Relaxed structures: P3121 Se(10-10) on Pnnm FeAs2(010)

2 cells of Se(10-10) on 3 of FeAs2(010), with [0001] along [100]; the film is strained by +4.2% and −0.4% in the plane and −2.2% along its normal. The learned potential PET-MAD placed the film on the substrate, for up to three pairs of terminations. DFT then relaxed up to 6 Å on each side of the interface, with the rest of the substrate held and the rest of the film rigid, and the same atoms of each slab alone.

The interface (As48Fe24Se36), relaxed in r2SCAN+rVV10:
108
Lattice="0 5.2411 0 -8.5907 0 0 0 0 57.6" pbc="T T F"
As -8.588 4.291 6.861
As -5.724 4.291 6.861
As -2.861 4.291 6.861
Fe -7.16 2.688 7.82
Fe -4.296 2.688 7.82
Fe -1.433 2.688 7.82
As -8.586 0.962 8.504
As -5.722 0.962 8.504
As -2.859 0.962 8.504
As -7.157 3.563 9.892
As -4.294 3.563 9.892
As -1.43 3.563 9.892
Fe -8.588 0.005 10.68
Fe -5.724 0.005 10.68
Fe -2.861 0.005 10.68
As -7.157 1.667 11.497
As -4.293 1.667 11.497
As -1.43 1.667 11.497
As -5.727 4.306 12.817
As -2.864 4.306 12.817
As 0 4.306 12.817
Fe -7.159 2.621 13.635
Fe -4.295 2.621 13.635
Fe -1.432 2.621 13.635
As -5.727 0.936 14.453
As -2.864 0.936 14.453
As 0 0.936 14.453
As -7.159 3.556 15.793
As -4.295 3.556 15.793
As -1.432 3.556 15.793
Fe -5.727 0 16.611
Fe -2.864 0 16.611
Fe 0 0 16.611
As -7.159 1.685 17.429
As -4.295 1.685 17.429
As -1.432 1.685 17.429
As -5.727 4.306 18.769
As -2.864 4.306 18.769
As 0 4.306 18.769
Fe -7.159 2.621 19.587
Fe -4.295 2.621 19.587
Fe -1.432 2.621 19.587
As -5.727 0.936 20.405
As -2.864 0.936 20.405
As 0 0.936 20.405
As -7.159 3.556 21.745
As -4.295 3.556 21.745
As -1.432 3.556 21.745
Fe -5.727 0 22.563
Fe -2.864 0 22.563
Fe 0 0 22.563
As -7.159 1.685 23.381
As -4.295 1.685 23.381
As -1.432 1.685 23.381
As -5.739 4.288 24.694
As -2.857 4.292 24.698
As -0.001 4.302 24.76
Fe -4.292 2.624 25.467
Fe -7.174 2.616 25.587
Fe -1.425 2.617 25.58
As -5.714 0.92 26.321
As -2.871 0.931 26.324
As -0.019 0.937 26.416
As -4.301 3.571 27.518
As -7.131 3.648 27.777
As -1.48 3.619 27.759
Fe -5.524 0.036 28.443
Fe -2.963 0.028 28.473
Fe -0.117 0.018 28.682
As -7.097 1.581 29.155
As -4.345 1.844 29.197
As -1.598 1.646 29.293
Se -4.164 4.445 30.403
Se -0.107 4.325 30.78
Se -6.6 2.062 31.512
Se -2.053 2.322 31.657
Se -3.604 0.684 32.327
Se -8.089 0.587 32.507
Se -6.011 4.13 34.371
Se -1.732 4.137 34.365
Se -4.62 2.379 35.269
Se -0.325 2.382 35.284
Se -6.084 0.643 36.028
Se -1.789 0.643 36.028
Se -8.238 4.146 38.003
Se -3.943 4.146 38.003
Se -6.835 2.392 38.841
Se -2.54 2.392 38.841
Se -8.232 0.643 39.681
Se -3.937 0.643 39.681
Se -6.09 4.146 41.656
Se -1.795 4.146 41.656
Se -4.688 2.392 42.493
Se -0.392 2.392 42.493
Se -6.084 0.643 43.333
Se -1.789 0.643 43.333
Se -8.238 4.146 45.308
Se -3.943 4.146 45.308
Se -6.835 2.392 46.146
Se -2.54 2.392 46.146
Se -8.246 0.642 46.963
Se -3.951 0.642 46.963
Se -6.118 4.11 49.05
Se -1.823 4.11 49.05
Se -4.704 2.381 49.95
Se -0.409 2.381 49.95
Se -6.077 0.615 50.694
Se -1.782 0.615 50.694

The strained slab of P3121 Se(10-10) alone (Se36), relaxed in r2SCAN+rVV10:
36
Lattice="0 5.2411 0 -8.5907 0 0 0 0 33.6" pbc="T T F"
Se -8.193 4.093 6.88
Se -3.898 4.093 6.88
Se -6.809 2.332 7.67
Se -2.513 2.332 7.671
Se -8.246 0.583 8.53
Se -3.95 0.583 8.53
Se -6.097 4.072 10.508
Se -1.802 4.072 10.509
Se -4.657 2.328 11.329
Se -0.362 2.328 11.329
Se -6.097 0.583 12.159
Se -1.802 0.583 12.159
Se -8.251 4.086 14.134
Se -3.956 4.086 14.134
Se -6.848 2.332 14.972
Se -2.553 2.332 14.972
Se -8.245 0.583 15.812
Se -3.95 0.583 15.812
Se -6.104 4.086 17.787
Se -1.808 4.086 17.787
Se -4.701 2.332 18.624
Se -0.405 2.332 18.624
Se -6.097 0.583 19.464
Se -1.802 0.583 19.464
Se -8.251 4.086 21.439
Se -3.956 4.086 21.439
Se -6.848 2.332 22.277
Se -2.553 2.332 22.277
Se -8.259 0.583 23.094
Se -3.964 0.583 23.094
Se -6.131 4.05 25.181
Se -1.836 4.05 25.181
Se -4.718 2.321 26.081
Se -0.422 2.321 26.081
Se -6.09 0.555 26.825
Se -1.795 0.555 26.825
